Relaxed structures from a DFT study of CH3N(CH3)CH2CHNCH3 adsorbed on Ni/Si-terminated NiSi(111)

They can include metastable forms and reference structures, such as a clean host or a free molecule. Learned potentials proposed many of the starting structures, and made any amorphous part.

A slab (C5H12N2Ni42Si48), relaxed in rev-vdW-DF2 with the first 51 atoms held:
109
Lattice="12.2077 0 0 -3.6401 9.4845 0 0 0 25" pbc="T T F"
Si 10.925 0.632 6
Si 5.643 3.794 6
Si 0.36 6.955 6
Ni 10.224 2.833 6.214
Ni 4.942 5.995 6.214
Ni -0.341 9.156 6.214
Si 5.426 0.475 6.349
Si 0.144 3.637 6.349
Si 7.069 6.798 6.349
Si 1.746 1.488 6.425
Si 8.671 4.65 6.425
Si 3.389 7.811 6.425
Ni 3.874 2.291 6.56
Ni -1.409 5.453 6.56
Ni 5.516 8.614 6.56
Si 8.455 1.331 6.774
Si 3.172 4.492 6.774
Si -2.11 7.654 6.774
Ni 6.365 2.25 7.511
Ni 1.083 5.412 7.511
Ni 8.008 8.573 7.511
Ni -0.119 1.743 7.78
Ni 6.806 4.905 7.78
Ni 1.523 8.066 7.78
Si 9.998 2.662 8.517
Si 4.716 5.824 8.517
Si -0.567 8.985 8.517
Ni 2.372 1.702 8.731
Ni 9.297 4.863 8.731
Ni 4.015 8.025 8.731
Si 6.102 0.357 8.942
Si 4.499 2.505 8.866
Si 0.82 3.518 8.942
Si -0.783 5.667 8.866
Si 7.745 6.68 8.942
Si 6.142 8.828 8.866
Ni 8.229 1.16 9.077
Ni 2.947 4.321 9.077
Ni -2.336 7.483 9.077
Si 0.603 0.2 9.291
Si 7.528 3.361 9.291
Si 2.246 6.522 9.291
Ni 10.721 1.119 10.028
Ni 5.438 4.28 10.028
Ni 0.156 7.441 10.028
Ni 4.236 0.612 10.296
Ni -1.046 3.773 10.296
Ni 5.879 6.934 10.296
Si 2.147 1.531 11.033
Si 9.072 4.692 11.033
Si 3.789 7.854 11.033
Ni 6.718 0.545 11.236
Ni 1.436 3.717 11.214
Ni 8.361 6.89 11.242
Si 8.862 1.339 11.402
Si 3.554 4.489 11.388
Si -1.704 7.675 11.418
Si 5.149 2.361 11.485
Ni 7.308 3.139 11.543
Si -0.117 5.524 11.495
Si 6.815 8.702 11.475
Ni 0.373 0.01 11.603
Ni 2.016 6.324 11.556
Si -0.299 2.232 11.794
Si 6.644 5.369 11.839
Si 1.294 8.549 11.797
Ni 9.799 3.127 12.509
Ni 4.464 6.271 12.5
Ni -0.807 9.473 12.563
Ni 4.907 8.952 12.823
Ni 3.299 2.673 12.933
Ni -1.984 5.785 12.864
Si 6.528 0.268 13.63
Si 1.27 3.48 13.622
Si 8.185 6.653 13.611
Ni 5.749 2.505 13.7
Ni 0.48 5.715 13.72
Ni 7.304 8.815 13.758
Si 7.907 3.121 13.867
Si 2.598 6.561 13.908
Si 0.9 0.017 13.972
Si 9.518 1.23 14.022
Ni -0.491 1.855 13.983
Si 4.367 4.433 13.96
Ni 1.099 8.24 14.008
Ni 6.577 5.014 14.102
Si -1.087 7.571 14.056
Si -1.066 4.077 14.239
Si 5.671 7.241 14.177
Si 4.166 0.947 14.276
N 3.624 5.705 15.35
C 4.694 6.687 15.789
H 1.995 4.585 16.087
H 4.165 7.564 16.213
N 6.601 5.106 16.344
H 8.662 4.626 16.427
H 8.304 6.373 16.393
C 2.801 5.221 16.48
H 6.919 3.026 16.567
H 5.216 3.502 16.584
C 7.979 5.404 16.797
C 5.671 6.174 16.834
C 6.219 3.796 16.918
H 2.345 6.076 17.005
H 6.273 7.046 17.134
H 3.404 4.636 17.188
H 5.165 5.814 17.749
H 8.025 5.435 17.903
H 6.244 3.841 18.024

A slab (C5H12N2Ni42Si48), relaxed in rev-vdW-DF2 with the first 51 atoms held:
109
Lattice="12.2077 0 0 -3.6401 9.4845 0 0 0 25" pbc="T T F"
Si 10.925 0.632 6
Si 5.643 3.794 6
Si 0.36 6.955 6
Ni 10.224 2.833 6.214
Ni 4.942 5.995 6.214
Ni -0.341 9.156 6.214
Si 5.426 0.475 6.349
Si 0.144 3.637 6.349
Si 7.069 6.798 6.349
Si 1.746 1.488 6.425
Si 8.671 4.65 6.425
Si 3.389 7.811 6.425
Ni 3.874 2.291 6.56
Ni -1.409 5.453 6.56
Ni 5.516 8.614 6.56
Si 8.455 1.331 6.774
Si 3.172 4.492 6.774
Si -2.11 7.654 6.774
Ni 6.365 2.25 7.511
Ni 1.083 5.412 7.511
Ni 8.008 8.573 7.511
Ni -0.119 1.743 7.78
Ni 6.806 4.905 7.78
Ni 1.523 8.066 7.78
Si 9.998 2.662 8.517
Si 4.716 5.824 8.517
Si -0.567 8.985 8.517
Ni 2.372 1.702 8.731
Ni 9.297 4.863 8.731
Ni 4.015 8.025 8.731
Si 6.102 0.357 8.942
Si 4.499 2.505 8.866
Si 0.82 3.518 8.942
Si -0.783 5.667 8.866
Si 7.745 6.68 8.942
Si 6.142 8.828 8.866
Ni 8.229 1.16 9.077
Ni 2.947 4.321 9.077
Ni -2.336 7.483 9.077
Si 0.603 0.2 9.291
Si 7.528 3.361 9.291
Si 2.246 6.522 9.291
Ni 10.721 1.119 10.028
Ni 5.438 4.28 10.028
Ni 0.156 7.441 10.028
Ni 4.236 0.612 10.296
Ni -1.046 3.773 10.296
Ni 5.879 6.934 10.296
Si 2.147 1.531 11.033
Si 9.072 4.692 11.033
Si 3.789 7.854 11.033
Ni 6.736 0.56 11.21
Ni 1.413 3.729 11.285
Ni 8.331 6.894 11.274
Si 8.878 1.367 11.423
Si 3.578 4.481 11.425
Si -0.115 5.557 11.394
Si -1.72 7.664 11.429
Si 5.168 2.358 11.511
Si 6.816 8.709 11.468
Ni -3.245 9.468 11.538
Ni 7.307 3.156 11.578
Ni 2.05 6.333 11.563
Si -0.342 2.198 11.796
Si 6.616 5.358 11.771
Si 1.334 8.557 11.782
Ni 4.516 6.29 12.524
Ni 9.739 3.158 12.621
Ni -0.833 9.414 12.669
Ni -1.996 5.774 12.79
Ni 4.921 8.96 12.836
Ni 3.272 2.592 12.875
Si 6.54 0.305 13.605
Si 1.24 3.4 13.648
Ni 0.549 5.657 13.558
Ni 7.418 8.969 13.66
Si 0.922 0.428 13.814
Ni 5.682 2.521 13.751
Si 7.801 3.211 13.941
Si 2.635 6.384 13.932
Si 9.444 1.248 14.048
Ni -0.627 2.013 14.018
Si 4.21 4.407 14.042
Ni 6.423 5.023 13.98
Si 8.369 6.393 14.039
Si 6.002 7.251 14.006
Ni 1.181 8.164 13.963
Si -0.966 7.383 14.053
Si 4.202 0.877 14.319
Si -1.072 4.266 14.25
N 8.955 6.831 15.654
C -1.843 7.15 15.79
N -1.207 4.658 16.251
H -1.721 8.117 16.327
H 8.876 4.596 16.352
H 9.703 3.012 16.546
H 0.876 4.3 16.504
C -1.066 6.122 16.631
H 0.007 6.362 16.566
H 7.094 6.871 16.629
H -0.17 2.862 16.714
C 9.734 4.082 16.797
C 8.132 7.196 16.793
C -0.076 3.938 16.913
H 8.131 8.291 16.955
H -1.364 6.176 17.695
H 8.491 6.712 17.721
H 9.725 4.205 17.892
H -0.121 4.13 17.997

A slab (C5H12N2Ni42Si48), relaxed in rev-vdW-DF2 with the first 51 atoms held:
109
Lattice="12.2077 0 0 -3.6401 9.4845 0 0 0 25" pbc="T T F"
Si 10.925 0.632 6
Si 5.643 3.794 6
Si 0.36 6.955 6
Ni 10.224 2.833 6.214
Ni 4.942 5.995 6.214
Ni -0.341 9.156 6.214
Si 5.426 0.475 6.349
Si 0.144 3.637 6.349
Si 7.069 6.798 6.349
Si 1.746 1.488 6.425
Si 8.671 4.65 6.425
Si 3.389 7.811 6.425
Ni 3.874 2.291 6.56
Ni -1.409 5.453 6.56
Ni 5.516 8.614 6.56
Si 8.455 1.331 6.774
Si 3.172 4.492 6.774
Si -2.11 7.654 6.774
Ni 6.365 2.25 7.511
Ni 1.083 5.412 7.511
Ni 8.008 8.573 7.511
Ni -0.119 1.743 7.78
Ni 6.806 4.905 7.78
Ni 1.523 8.066 7.78
Si 9.998 2.662 8.517
Si 4.716 5.824 8.517
Si -0.567 8.985 8.517
Ni 2.372 1.702 8.731
Ni 9.297 4.863 8.731
Ni 4.015 8.025 8.731
Si 6.102 0.357 8.942
Si 4.499 2.505 8.866
Si 0.82 3.518 8.942
Si -0.783 5.667 8.866
Si 7.745 6.68 8.942
Si 6.142 8.828 8.866
Ni 8.229 1.16 9.077
Ni 2.947 4.321 9.077
Ni -2.336 7.483 9.077
Si 0.603 0.2 9.291
Si 7.528 3.361 9.291
Si 2.246 6.522 9.291
Ni 10.721 1.119 10.028
Ni 5.438 4.28 10.028
Ni 0.156 7.441 10.028
Ni 4.236 0.612 10.296
Ni -1.046 3.773 10.296
Ni 5.879 6.934 10.296
Si 2.147 1.531 11.033
Si 9.072 4.692 11.033
Si 3.789 7.854 11.033
Ni 6.733 0.555 11.215
Ni 1.439 3.729 11.215
Ni 8.355 6.897 11.26
Si 8.869 1.365 11.411
Si 3.562 4.508 11.387
Si -1.706 7.657 11.422
Si 5.172 2.37 11.47
Si -0.093 5.528 11.53
Si 6.815 8.707 11.467
Ni 0.379 0.017 11.594
Ni 7.315 3.164 11.568
Ni 2.044 6.348 11.591
Si -0.313 2.236 11.793
Si 6.631 5.385 11.753
Si 1.307 8.56 11.77
Ni -0.825 9.463 12.537
Ni 9.787 3.15 12.563
Ni 4.434 6.247 12.632
Ni 3.29 2.612 12.849
Ni 4.912 8.945 12.815
Ni -1.982 5.774 12.882
Si 6.532 0.277 13.594
Si 1.308 3.53 13.591
Ni 5.746 2.502 13.694
Si 8.151 6.572 13.662
Ni 7.346 8.817 13.704
Ni 0.532 5.751 13.776
Si 7.872 3.192 13.932
Ni 6.425 4.985 13.905
Ni 1.061 8.257 13.941
Si 0.919 0.043 13.959
Si 9.526 1.228 14.006
Ni -0.476 1.882 13.985
Si 4.229 4.277 14.067
Si 2.675 6.685 14.053
Si -1.097 7.569 14.058
Si 4.176 0.936 14.209
Si 5.747 7.265 14.22
Si -1.028 4.104 14.264
C 3.543 6.868 15.834
N 4.96 7.2 15.787
H 1.975 3.305 16.157
N 3.826 4.352 16.211
H 2.985 7.711 16.295
H 3.422 2.274 16.376
H 5.595 3.234 16.548
C 2.955 3.232 16.646
H 5.813 5.006 16.59
H 2.097 5.502 16.604
C 3.189 5.636 16.663
H 6.552 8.103 16.818
C 5.149 4.181 16.875
C 5.476 7.912 16.946
H 4.97 8.89 17.076
H 2.822 3.277 17.74
H 3.453 5.77 17.73
H 5.336 7.329 17.874
H 5.003 4.173 17.969

A slab (C5H12N2Ni42Si48), relaxed in rev-vdW-DF2 with the first 51 atoms held:
109
Lattice="12.2077 0 0 -3.6401 9.4845 0 0 0 25" pbc="T T F"
Si 10.925 0.632 6
Si 5.643 3.794 6
Si 0.36 6.955 6
Ni 10.224 2.833 6.214
Ni 4.942 5.995 6.214
Ni -0.341 9.156 6.214
Si 5.426 0.475 6.349
Si 0.144 3.637 6.349
Si 7.069 6.798 6.349
Si 1.746 1.488 6.425
Si 8.671 4.65 6.425
Si 3.389 7.811 6.425
Ni 3.874 2.291 6.56
Ni -1.409 5.453 6.56
Ni 5.516 8.614 6.56
Si 8.455 1.331 6.774
Si 3.172 4.492 6.774
Si -2.11 7.654 6.774
Ni 6.365 2.25 7.511
Ni 1.083 5.412 7.511
Ni 8.008 8.573 7.511
Ni -0.119 1.743 7.78
Ni 6.806 4.905 7.78
Ni 1.523 8.066 7.78
Si 9.998 2.662 8.517
Si 4.716 5.824 8.517
Si -0.567 8.985 8.517
Ni 2.372 1.702 8.731
Ni 9.297 4.863 8.731
Ni 4.015 8.025 8.731
Si 6.102 0.357 8.942
Si 4.499 2.505 8.866
Si 0.82 3.518 8.942
Si -0.783 5.667 8.866
Si 7.745 6.68 8.942
Si 6.142 8.828 8.866
Ni 8.229 1.16 9.077
Ni 2.947 4.321 9.077
Ni -2.336 7.483 9.077
Si 0.603 0.2 9.291
Si 7.528 3.361 9.291
Si 2.246 6.522 9.291
Ni 10.721 1.119 10.028
Ni 5.438 4.28 10.028
Ni 0.156 7.441 10.028
Ni 4.236 0.612 10.296
Ni -1.046 3.773 10.296
Ni 5.879 6.934 10.296
Si 2.147 1.531 11.033
Si 9.072 4.692 11.033
Si 3.789 7.854 11.033
Ni 6.732 0.57 11.247
Ni 1.421 3.723 11.264
Ni 8.347 6.88 11.297
Si 8.87 1.366 11.428
Si 3.572 4.485 11.402
Si -0.09 5.552 11.405
Si -1.71 7.676 11.387
Si 5.178 2.372 11.461
Si 6.809 8.709 11.473
Ni 0.381 0.002 11.582
Ni 7.319 3.197 11.62
Ni 2.039 6.326 11.567
Si -0.324 2.211 11.771
Si 6.604 5.387 11.821
Si 1.33 8.547 11.786
Ni 4.486 6.278 12.532
Ni 9.724 3.157 12.648
Ni -0.796 9.45 12.553
Ni -1.977 5.756 12.748
Ni 3.29 2.584 12.841
Ni 4.933 8.927 12.842
Si 6.533 0.235 13.629
Si 1.255 3.405 13.646
Ni 0.468 5.668 13.614
Ni 5.717 2.467 13.677
Ni 7.406 8.838 13.726
Si 0.961 0.094 13.937
Si 2.583 6.391 13.915
Si 8.47 6.744 13.891
Si -1.057 7.53 13.943
Si 9.498 1.192 14.027
Ni -0.517 1.864 13.962
Si 7.849 3.122 14.043
Si 4.117 4.367 14.032
Ni 6.263 5.01 14.007
Ni 1.133 8.166 13.979
Si 5.885 7.232 14.129
Si -1.084 4.134 14.181
Si 4.181 0.893 14.28
N 7.657 4.457 15.366
C 8.457 5.684 15.581
N -1.468 4.455 16.151
H 7.822 6.346 16.207
H 0.197 5.774 16.335
H -1.915 6.513 16.283
H 9.379 2.821 16.365
H 6.405 3.096 16.407
C 9.745 5.564 16.415
C 6.994 4.001 16.614
H 11.085 2.431 16.659
H 0.553 4.053 16.668
C 10.307 3.19 16.812
C -0.182 4.857 16.804
H 6.311 4.786 16.977
H 7.731 3.775 17.404
H 9.5 5.481 17.491
H 10.166 3.38 17.889
H -0.368 5.02 17.878

A slab (C5H12N2Ni42Si48), relaxed in rev-vdW-DF2 with the first 51 atoms held:
109
Lattice="12.2077 0 0 -3.6401 9.4845 0 0 0 25" pbc="T T F"
Si 10.925 0.632 6
Si 5.643 3.794 6
Si 0.36 6.955 6
Ni 10.224 2.833 6.214
Ni 4.942 5.995 6.214
Ni -0.341 9.156 6.214
Si 5.426 0.475 6.349
Si 0.144 3.637 6.349
Si 7.069 6.798 6.349
Si 1.746 1.488 6.425
Si 8.671 4.65 6.425
Si 3.389 7.811 6.425
Ni 3.874 2.291 6.56
Ni -1.409 5.453 6.56
Ni 5.516 8.614 6.56
Si 8.455 1.331 6.774
Si 3.172 4.492 6.774
Si -2.11 7.654 6.774
Ni 6.365 2.25 7.511
Ni 1.083 5.412 7.511
Ni 8.008 8.573 7.511
Ni -0.119 1.743 7.78
Ni 6.806 4.905 7.78
Ni 1.523 8.066 7.78
Si 9.998 2.662 8.517
Si 4.716 5.824 8.517
Si -0.567 8.985 8.517
Ni 2.372 1.702 8.731
Ni 9.297 4.863 8.731
Ni 4.015 8.025 8.731
Si 6.102 0.357 8.942
Si 4.499 2.505 8.866
Si 0.82 3.518 8.942
Si -0.783 5.667 8.866
Si 7.745 6.68 8.942
Si 6.142 8.828 8.866
Ni 8.229 1.16 9.077
Ni 2.947 4.321 9.077
Ni -2.336 7.483 9.077
Si 0.603 0.2 9.291
Si 7.528 3.361 9.291
Si 2.246 6.522 9.291
Ni 10.721 1.119 10.028
Ni 5.438 4.28 10.028
Ni 0.156 7.441 10.028
Ni 4.236 0.612 10.296
Ni -1.046 3.773 10.296
Ni 5.879 6.934 10.296
Si 2.147 1.531 11.033
Si 9.072 4.692 11.033
Si 3.789 7.854 11.033
Ni 6.717 0.565 11.235
Ni 1.454 3.728 11.213
Ni 8.363 6.876 11.223
Si 8.863 1.341 11.399
Si 5.152 2.376 11.438
Si 3.575 4.533 11.41
Si -1.702 7.672 11.412
Ni 7.315 3.152 11.531
Si -0.105 5.525 11.479
Si 6.825 8.696 11.477
Ni 0.391 0.01 11.578
Ni 2.026 6.336 11.576
Si -0.285 2.233 11.796
Si 1.307 8.554 11.777
Si 6.604 5.378 11.867
Ni 9.81 3.133 12.498
Ni -0.814 9.477 12.551
Ni 4.412 6.277 12.682
Ni -1.998 5.78 12.834
Ni 4.915 8.958 12.826
Ni 3.307 2.653 12.867
Si 6.525 0.248 13.632
Ni 5.777 2.5 13.621
Si 1.285 3.5 13.609
Si 8.238 6.681 13.608
Ni 0.441 5.751 13.68
Ni 7.379 8.898 13.709
Si 7.915 3.172 13.833
Si 0.947 0.119 13.953
Si 9.518 1.257 14.012
Ni -0.496 1.907 13.992
Si 4.356 4.33 14.047
Si -1.119 7.578 14.045
Ni 1.046 8.276 13.961
Ni 6.553 5.041 14.139
Si 2.559 6.609 14.08
Si 5.855 7.316 14.15
Si 4.178 0.985 14.245
Si -1.061 4.112 14.23
N 2.906 6.013 15.687
C 3.851 4.915 15.854
H 3.339 4.062 16.346
N 6.369 4.845 16.326
H 5.692 2.83 16.355
H 7.447 3.034 16.566
H 5.11 6.491 16.575
H 7.375 6.684 16.64
H 1.435 7.188 16.611
H 8.415 5.229 16.677
C 5.046 5.398 16.707
C 6.465 3.456 16.823
C 2.158 6.401 16.873
C 7.438 5.638 16.97
H 1.6 5.539 17.286
H 2.825 6.793 17.663
H 4.878 5.198 17.786
H 6.339 3.443 17.922
H 7.342 5.597 18.072
